Relaxed structures from a DFT study of Hg on Zn's site in ZnO (P63mc)

They can include metastable forms, forms that only their symmetry keeps from distorting, and reference structures, such as a clean host or a free molecule. Many lattices were held, and may come from another functional. Learned potentials proposed many of the starting structures, and made any amorphous part.

A supercell with the defect (1 Hg, 70 O and 69 Zn atoms), relaxed in r2SCAN:
140
Lattice="0 11.2078 -5.2115 8.0885 -8.4059 -5.2115 -8.0885 -8.4059 -5.2115" pbc="T T T"
O -0.029 -9.301 -13.658
O 0.008 -3.737 -13.663
Zn -3.237 -1.86 -13.051
Zn 3.237 -1.87 -13.05
Zn -0.011 -7.449 -13.022
Zn -1.612 -4.664 -13.044
Zn 1.61 -4.677 -13.013
Zn -0.004 -1.879 -13.01
O 0.001 -13.075 -11.053
O -1.613 -10.278 -11.059
O -3.215 -7.484 -11.076
O 3.235 -7.477 -11.05
O -1.602 -4.678 -11.072
O 3.235 -1.87 -11.061
O -3.236 -1.844 -11.076
O -4.854 0.939 -11.055
O -1.614 0.934 -11.057
O 1.615 -10.27 -11.049
O 0.002 -7.469 -11.045
O 1.617 -4.677 -11.041
O -0.006 -1.875 -11.039
O 1.619 0.939 -11.037
O 4.852 0.94 -11.038
Zn -3.212 -3.717 -10.481
Zn 0.006 -14.942 -10.427
Zn -1.622 -12.142 -10.431
Zn 1.577 -12.116 -10.374
Zn -0.008 -9.336 -10.421
Zn -1.62 -6.535 -10.427
Zn 1.621 -6.541 -10.417
Zn 0.001 -3.742 -10.414
Zn 3.234 -3.731 -10.432
Zn -4.852 -0.931 -10.426
Zn -1.619 -0.932 -10.417
Zn 1.619 -0.939 -10.435
Zn 4.85 -0.938 -10.434
Zn -6.476 1.859 -10.423
Zn -3.231 1.859 -10.424
Zn -0.003 1.872 -10.429
Zn 3.235 1.871 -10.413
Zn 6.475 1.873 -10.428
O -1.608 -12.157 -8.456
O -3.216 -9.388 -8.457
O -4.853 -6.785 -8.538
O 3.234 -3.733 -8.452
O -6.681 -3.61 -8.535
O -3.034 -3.614 -8.531
O 1.621 -0.934 -8.457
O 4.849 -0.933 -8.458
O 0.002 1.88 -8.456
O 6.468 1.881 -8.456
O -1.625 4.669 -8.451
O 1.601 -12.131 -8.4
O 0.004 -9.338 -8.445
O 3.235 -9.341 -8.442
O -1.619 -6.541 -8.446
O 1.622 -6.545 -8.44
O 4.849 -6.545 -8.441
O 0.04 -3.733 -8.443
O 6.427 -3.732 -8.446
O -4.853 -0.928 -8.446
O -1.59 -0.897 -8.447
O -6.472 1.867 -8.446
O -3.234 1.867 -8.447
O 3.236 1.872 -8.434
O -4.852 4.648 -8.405
O 1.62 4.672 -8.444
O 4.85 4.671 -8.444
Zn -4.852 -10.277 -7.822
Zn -1.6 -10.296 -7.821
Zn 1.619 -10.263 -7.8
Zn 4.851 -10.263 -7.802
Zn -3.201 -7.53 -7.815
Zn 0.003 -7.473 -7.821
Zn 3.236 -7.477 -7.81
Hg -4.862 -4.677 -7.81
Zn -1.565 -4.678 -7.814
Zn 1.636 -4.679 -7.817
Zn 4.832 -4.678 -7.816
Zn 0.006 -1.866 -7.826
Zn 3.236 -1.865 -7.828
Zn 6.463 -1.865 -7.827
Zn -6.495 -1.806 -7.812
Zn -3.209 -1.809 -7.811
Zn -4.853 0.944 -7.815
Zn 1.609 0.93 -7.838
Zn 4.863 0.93 -7.837
Zn -1.608 0.954 -7.811
Zn -3.226 3.728 -7.8
Zn -0.004 3.742 -7.833
Zn 3.234 3.74 -7.817
Zn -1.611 6.527 -7.8
Zn 1.621 6.549 -7.84
O 3.235 -1.865 -5.85
O 1.598 0.922 -5.864
O -0.017 3.728 -5.861
O 1.618 6.564 -5.865
O -6.471 -7.479 -5.844
O -3.236 -7.479 -5.843
O -0.003 -7.467 -5.841
O 3.235 -7.473 -5.834
O 6.474 -7.465 -5.842
O -1.62 -4.67 -5.841
O 1.62 -4.674 -5.838
O 4.85 -4.674 -5.839
O -3.234 -1.865 -5.837
O -0.006 -1.872 -5.848
O -1.62 0.937 -5.834
O -3.236 3.729 -5.829
O 3.235 3.737 -5.824
O -1.613 6.532 -5.829
O -0.004 9.34 -5.846
O -4.854 -4.671 -5.568
Zn 3.237 1.837 -5.277
Zn 1.594 4.69 -5.273
Zn -4.853 -6.588 -5.166
Zn -1.625 -6.536 -5.216
Zn 1.617 -6.539 -5.212
Zn 4.853 -6.539 -5.213
Zn -3.196 -3.712 -5.163
Zn 0.003 -3.737 -5.221
Zn 3.236 -3.729 -5.222
Zn -4.853 -0.938 -5.207
Zn -1.611 -0.93 -5.21
Zn 1.614 -0.94 -5.22
Zn 4.855 -0.94 -5.219
Zn -3.239 1.864 -5.207
Zn 0.003 1.871 -5.215
Zn -1.62 4.665 -5.205
Zn 0 7.474 -5.206
O -3.218 -3.725 -3.189
O -0.01 -3.749 -3.246
O 3.237 -3.735 -3.249
O 1.6 -0.983 -3.246
O -1.621 -0.933 -3.234
O 0.001 1.865 -3.235
Zn -0.017 -1.89 -2.61
Zn -1.62 0.932 -2.608
Zn 1.583 0.873 -2.605
Zn -0.059 3.729 -2.603

A supercell with the defect (1 Hg, 140 O and 139 Zn atoms), relaxed in r2SCAN:
280
Lattice="1.6177 -2.802 -15.6345 -16.1771 0 0 -6.4708 11.2078 -10.423" pbc="T T T"
O -19.411 7.473 -24.081
O -16.182 7.477 -24.086
O -12.941 7.477 -24.075
O -9.706 7.477 -24.072
O -6.464 7.477 -24.083
Zn -17.795 6.54 -23.453
Zn -14.565 6.536 -23.474
Zn -11.323 6.543 -23.451
Zn -8.079 6.534 -23.475
Zn -4.85 6.54 -23.451
O -16.181 3.733 -21.474
O -12.961 3.725 -21.5
O -9.686 3.723 -21.5
O -6.467 3.733 -21.474
O -3.235 3.734 -21.475
O -17.8 6.534 -21.477
O -14.579 6.525 -21.499
O -11.325 6.54 -21.458
O -8.073 6.525 -21.499
O -4.853 6.534 -21.476
Zn -11.322 4.64 -20.909
Zn -12.97 7.49 -20.905
Zn -9.68 7.49 -20.906
Zn -17.796 4.668 -20.846
Zn -14.561 4.668 -20.847
Zn -8.087 4.667 -20.848
Zn -4.852 4.669 -20.846
Zn -19.416 7.47 -20.849
Zn -16.183 7.468 -20.849
Zn -6.472 7.469 -20.848
O -11.321 4.42 -18.959
O -13.151 7.597 -18.956
O -9.503 7.593 -18.956
O -12.961 1.816 -18.876
O -9.683 1.817 -18.876
O -16.18 1.866 -18.869
O -6.465 1.867 -18.87
O -3.234 1.868 -18.87
O -17.796 4.666 -18.868
O -14.56 4.666 -18.866
O -8.085 4.666 -18.868
O -4.849 4.667 -18.868
O -19.413 7.477 -18.873
O -16.222 7.479 -18.875
O -6.426 7.479 -18.875
Zn -11.321 0.926 -18.252
Zn -14.579 0.907 -18.238
Zn -8.066 0.907 -18.239
Zn -4.848 0.935 -18.244
Zn -1.619 0.935 -18.242
Zn -16.182 3.731 -18.239
Zn -12.975 3.675 -18.238
Zn -9.666 3.674 -18.236
Zn -6.463 3.733 -18.241
Zn -3.235 3.732 -18.239
Zn -17.813 6.532 -18.24
Zn -14.622 6.532 -18.237
Hg -11.329 6.531 -18.229
Zn -8.027 6.534 -18.241
Zn -4.834 6.533 -18.237
Zn -19.407 9.342 -18.247
Zn -16.176 9.342 -18.25
Zn -6.462 9.343 -18.25
Zn -12.968 9.402 -18.234
Zn -9.676 9.398 -18.235
O -12.942 -1.868 -16.264
O -9.707 -1.868 -16.266
O -6.471 -1.869 -16.263
O -3.235 -1.867 -16.262
O 0 -1.867 -16.265
O -14.566 0.929 -16.262
O -11.327 0.932 -16.268
O -8.087 0.931 -16.263
O -4.855 0.936 -16.266
O -1.62 0.934 -16.265
O -16.176 3.735 -16.264
O -12.944 3.728 -16.263
O -9.705 3.728 -16.263
O -6.472 3.735 -16.264
O -3.236 3.733 -16.263
O -17.803 6.535 -16.261
O -14.566 6.539 -16.26
O -8.087 6.536 -16.264
O -4.855 6.535 -16.26
O -19.412 9.339 -16.267
O -16.177 9.339 -16.268
O -12.944 9.344 -16.26
O -9.703 9.343 -16.26
O -6.471 9.34 -16.268
O -11.325 6.538 -15.986
Zn -14.559 -0.938 -15.631
Zn -11.324 -0.936 -15.634
Zn -8.09 -0.937 -15.635
Zn -4.854 -0.932 -15.641
Zn -1.616 -0.933 -15.636
Zn -16.181 1.866 -15.635
Zn -12.947 1.855 -15.634
Zn -9.708 1.856 -15.634
Zn -6.472 1.866 -15.635
Zn -3.238 1.865 -15.635
Zn -11.324 4.619 -15.588
Zn -17.795 4.666 -15.634
Zn -14.558 4.668 -15.634
Zn -8.089 4.666 -15.633
Zn -4.853 4.666 -15.634
Zn -19.42 7.476 -15.633
Zn -16.191 7.475 -15.634
Zn -12.984 7.498 -15.583
Zn -9.664 7.497 -15.582
Zn -6.47 7.477 -15.634
O -14.558 -0.933 -13.656
O -11.323 -0.932 -13.658
O -8.092 -0.931 -13.662
O -4.85 -0.925 -13.667
O -1.61 -0.928 -13.662
O -16.176 1.869 -13.66
O -12.942 1.866 -13.659
O -9.704 1.866 -13.66
O -6.469 1.869 -13.66
O -3.234 1.869 -13.659
O -17.791 4.672 -13.658
O -14.557 4.671 -13.658
O -8.083 4.67 -13.658
O -4.849 4.672 -13.657
O -19.413 7.474 -13.656
O -16.18 7.473 -13.656
O -6.467 7.473 -13.658
O -21.031 10.269 -13.662
O -17.794 10.269 -13.661
O -14.559 10.27 -13.659
O -11.323 10.273 -13.656
O -8.088 10.271 -13.66
O -11.321 4.649 -13.615
O -12.958 7.481 -13.609
O -9.686 7.481 -13.609
Zn -12.94 -1.867 -13.03
Zn -9.706 -1.867 -13.029
Zn -6.467 -1.853 -13.045
Zn -3.231 -1.853 -13.045
Zn 0.002 -1.866 -13.028
Zn -14.56 0.935 -13.031
Zn -11.323 0.936 -13.031
Zn -8.087 0.936 -13.031
Zn -4.852 0.939 -13.03
Zn -1.616 0.938 -13.031
Zn -16.173 3.735 -13.034
Zn -12.948 3.73 -13.019
Zn -9.693 3.73 -13.022
Zn -6.464 3.735 -13.033
Zn -3.23 3.737 -13.033
Zn -17.797 6.541 -13.028
Zn -14.571 6.534 -13.015
Zn -11.321 6.536 -13.043
Zn -8.072 6.532 -13.015
Zn -4.851 6.541 -13.026
Zn -19.413 9.341 -13.028
Zn -16.177 9.341 -13.028
Zn -12.94 9.35 -13.014
Zn -6.471 9.341 -13.027
Zn -9.704 9.351 -13.015
O -12.942 -1.87 -11.055
O -9.705 -1.871 -11.054
O -0.001 -1.87 -11.053
O -6.47 -1.844 -11.074
O -3.236 -1.843 -11.074
O -14.566 0.933 -11.054
O -11.33 0.933 -11.054
O -8.095 0.938 -11.055
O -4.859 0.94 -11.052
O -1.623 0.939 -11.055
O -16.179 3.736 -11.057
O -6.47 3.737 -11.055
O -3.235 3.738 -11.055
O -17.799 6.537 -11.053
O -11.327 6.538 -11.053
O -4.855 6.539 -11.051
O -19.416 9.34 -11.052
O -16.18 9.342 -11.05
O -6.473 9.34 -11.052
O -12.945 3.732 -11.045
O -9.702 3.735 -11.046
O -14.565 6.536 -11.04
O -8.085 6.535 -11.042
O -12.944 9.345 -11.038
O -9.709 9.346 -11.039
Zn -14.559 -0.937 -10.426
Zn -11.323 -0.937 -10.427
Zn -8.091 -0.932 -10.425
Zn -4.853 -0.931 -10.424
Zn -1.615 -0.931 -10.424
Zn -16.184 1.871 -10.424
Zn -12.949 1.866 -10.42
Zn -9.715 1.868 -10.422
Zn -6.48 1.872 -10.425
Zn -3.242 1.872 -10.425
Zn -17.794 4.669 -10.427
Zn -14.561 4.666 -10.426
Zn -11.323 4.669 -10.433
Zn -8.086 4.668 -10.422
Zn -4.852 4.669 -10.428
Zn -19.416 7.472 -10.424
Zn -16.185 7.472 -10.43
Zn -12.942 7.471 -10.428
Zn -9.71 7.469 -10.436
Zn -6.472 7.473 -10.421
Zn -21.034 10.275 -10.422
Zn -17.801 10.276 -10.426
Zn -14.564 10.276 -10.419
Zn -11.328 10.278 -10.416
Zn -8.088 10.277 -10.422
O -8.116 -0.89 -8.452
O -1.587 -0.895 -8.45
O -14.559 4.667 -8.451
O -11.326 4.668 -8.455
O -16.182 7.471 -8.456
O -9.697 7.469 -8.458
O -14.551 -0.928 -8.449
O -11.325 -0.927 -8.45
O -4.852 -0.926 -8.443
O -16.169 1.879 -8.448
O -12.942 1.87 -8.444
O -9.717 1.88 -8.447
O -6.472 1.875 -8.446
O -3.236 1.874 -8.446
O -17.795 4.67 -8.449
O -8.087 4.669 -8.445
O -4.853 4.67 -8.449
O -19.409 7.472 -8.446
O -12.94 7.477 -8.444
O -6.466 7.473 -8.444
Zn -14.558 0.937 -7.817
Zn -11.326 0.937 -7.816
Zn -4.855 0.948 -7.815
Zn -8.1 0.963 -7.813
Zn -1.611 0.96 -7.814
Zn -16.176 3.742 -7.816
Zn -12.941 3.738 -7.819
Zn -9.709 3.743 -7.817
Zn -6.47 3.741 -7.815
Zn -3.235 3.741 -7.816
Zn -17.792 6.534 -7.816
Zn -14.565 6.536 -7.839
Zn -11.315 6.535 -7.84
Zn -8.083 6.535 -7.818
Zn -4.848 6.535 -7.818
O -14.562 0.933 -5.84
O -11.326 0.933 -5.84
O -8.089 0.936 -5.837
O -4.855 0.933 -5.838
O -1.621 0.938 -5.838
O -16.185 3.733 -5.841
O -12.944 3.735 -5.842
O -9.704 3.733 -5.842
O -6.472 3.735 -5.838
O -3.239 3.736 -5.839
Zn -14.558 -0.934 -5.217
Zn -11.324 -0.935 -5.217
Zn -8.095 -0.93 -5.212
Zn -4.852 -0.934 -5.21
Zn -1.61 -0.928 -5.214
Zn -16.178 1.868 -5.214
Zn -12.945 1.868 -5.214
Zn -9.712 1.868 -5.214
Zn -6.473 1.868 -5.211
Zn -3.239 1.869 -5.212
Zn -17.799 4.669 -5.212
Zn -14.565 4.667 -5.216
Zn -11.325 4.666 -5.216
Zn -8.092 4.669 -5.213
Zn -4.857 4.67 -5.212
O -16.178 1.85 -3.237
O -9.697 1.849 -3.237
O -12.938 1.856 -3.237
O -6.466 1.867 -3.232
O -3.233 1.868 -3.233
Zn -14.554 0.927 -2.607
Zn -11.32 0.927 -2.609
Zn -8.079 0.925 -2.605
Zn -4.847 0.931 -2.605
Zn -1.617 0.926 -2.606
